Relaxed structures: C2/c Y2GeO5(20-1) on P63/mmc MoSe2(0001)

2 cells of Y2GeO5(20-1) on 12 of MoSe2(0001), with [010] along [11-20]; the film is strained by −2.7% and −4.9% in the plane and +2.6% along its normal. The learned potential PET-MAD placed the film on the substrate, for up to three pairs of terminations. DFT then relaxed up to 6 Å on each side of the interface, with the rest of the substrate held and the rest of the film rigid, and the same atoms of each slab alone.

The strained slab of C2/c Y2GeO5(20-1) alone (20 Ge, 100 O and 40 Y atoms), relaxed in r2SCAN+rVV10:
160
Lattice="-6.6199 0 0 0 -17.1991 0 0 0 32" pbc="T T F"
O -4.779 -16.956 6.798
O -1.472 -8.36 6.798
O -5.433 -13.12 7.551
O -2.123 -4.522 7.551
Y -3.316 -12.667 7.876
Y -0.006 -4.067 7.875
O -2.023 -10.865 8.018
O -5.341 -2.261 8.012
Y -5.508 -15.259 8.063
O -3.395 -14.874 8.07
Ge -1 -9.411 8.055
Y -2.195 -6.661 8.064
O -0.081 -6.275 8.066
Ge -4.314 -0.811 8.054
O -0.904 -16.183 8.377
O -4.212 -7.581 8.38
O -6.076 -9.946 8.728
O -2.77 -1.348 8.729
O -1.535 -13.438 8.967
O -4.848 -4.836 8.97
Ge -2.041 -15.104 9.136
Ge -5.35 -6.503 9.137
Y -3.796 -9.573 9.221
Y -0.489 -0.974 9.22
Y -6.408 -12.194 9.254
Y -3.097 -3.596 9.255
O -1.706 -8.625 9.521
O -5.019 -0.026 9.521
O -4.169 -11.763 9.622
O -0.86 -3.164 9.622
O -5.897 -14.293 10.158
O -2.586 -5.694 10.158
O -2.541 -15.637 10.693
O -5.852 -7.036 10.692
O -4.361 -9.457 11.244
O -1.051 -0.858 11.244
Y -0.086 -9.035 11.362
Y -3.396 -0.435 11.361
O -6.342 -11.44 11.557
O -3.032 -2.841 11.557
Ge -5.703 -14.687 11.821
Y -4.053 -11.638 11.839
Ge -2.393 -6.088 11.822
Y -0.743 -3.039 11.839
O -2.134 -12.795 11.952
O -5.444 -4.196 11.952
O -4.882 -16.176 12.239
O -1.572 -7.577 12.24
O -1.859 -10.172 12.38
O -5.169 -1.572 12.38
O -4.66 -13.579 12.658
Ge -1.051 -11.687 12.735
O -1.35 -4.979 12.658
Ge -4.361 -3.087 12.735
Y -2.713 -14.738 12.774
Y -6.023 -6.139 12.774
O -0.434 -14.897 12.941
O -3.744 -6.298 12.941
Y -3.433 -8.697 13.118
Y -0.123 -0.098 13.118
O -2.426 -16.907 13.317
O -5.736 -8.307 13.317
O -4.016 -10.761 13.9
O -0.706 -2.161 13.9
O -0.71 -12.073 14.374
O -4.02 -3.474 14.374
O -2.428 -14.526 14.957
O -5.738 -5.927 14.957
Y -0.126 -14.136 15.158
Y -3.436 -5.537 15.158
O -0.443 -16.533 15.337
O -3.753 -7.934 15.337
Y -2.718 -16.694 15.499
Ge -4.365 -11.146 15.537
Y -6.028 -8.095 15.499
Ge -1.055 -2.547 15.537
O -1.36 -9.257 15.609
O -4.67 -0.657 15.609
O -5.131 -12.68 15.86
O -1.821 -4.081 15.86
O -4.949 -15.21 16.139
O -1.639 -6.611 16.139
O -5.416 -10.035 16.382
O -2.106 -1.436 16.382
Ge -5.715 -16.745 16.46
Y -0.743 -11.194 16.499
Ge -2.405 -8.145 16.46
Y -4.053 -2.595 16.499
O -3.022 -11.357 16.666
O -6.332 -2.757 16.666
Y -3.333 -13.753 16.843
Y -0.023 -5.153 16.843
O -1.03 -13.36 17.042
O -4.34 -4.76 17.042
O -2.75 -15.817 17.625
O -6.059 -7.217 17.625
O -6.055 -17.13 18.099
O -2.745 -8.53 18.099
O -1.028 -10.982 18.683
O -4.338 -2.383 18.683
Y -3.331 -10.594 18.883
Y -0.021 -1.994 18.883
O -3.014 -12.99 19.062
O -6.324 -4.39 19.062
Y -0.739 -13.15 19.224
Y -4.049 -4.55 19.224
Ge -2.401 -16.202 19.263
O -5.407 -14.311 19.337
Ge -5.711 -7.602 19.263
O -2.097 -5.711 19.337
O -4.947 -9.138 19.582
O -1.637 -0.538 19.582
O -5.19 -11.72 19.764
O -1.88 -3.12 19.764
O -1.305 -15.104 20.037
O -4.615 -6.505 20.037
Y -6.005 -16.247 20.165
Ge -4.366 -13.203 20.184
Y -2.695 -7.647 20.165
Ge -1.056 -4.604 20.184
O -3.724 -16.434 20.455
O -0.414 -7.834 20.455
Y -0.06 -10.257 20.641
Y -3.37 -1.658 20.641
O -2.413 -9.829 20.755
O -5.723 -1.229 20.755
O -0.908 -12.257 21.301
O -4.218 -3.657 21.301
O -4.17 -13.591 21.846
O -0.86 -4.992 21.846
O -5.901 -16.128 22.384
O -2.591 -7.529 22.384
O -5.077 -10.659 22.485
O -1.767 -2.06 22.485
Y -3.657 -15.693 22.768
Y -2.984 -9.714 22.782
Y -0.347 -7.093 22.768
Y -6.294 -1.115 22.782
Ge -1.416 -12.782 22.858
Ge -4.726 -4.182 22.858
O -1.898 -14.454 22.998
O -5.208 -5.855 22.998
O -0.712 -9.343 23.293
O -4.022 -0.743 23.293
O -2.56 -11.708 23.611
O -5.87 -3.109 23.611
O -0.079 -13.002 23.948
Y -4.585 -12.616 23.93
O -3.389 -4.403 23.948
Y -1.275 -4.016 23.93
O -1.464 -17.01 23.975
Ge -5.786 -9.873 23.956
O -4.774 -8.41 23.975
Ge -2.476 -1.274 23.956
Y -0.14 -15.22 24.12
Y -3.45 -6.62 24.12
O -4.643 -14.75 24.456
O -1.333 -6.151 24.456
O -5.296 -10.921 25.21
O -1.986 -2.322 25.21
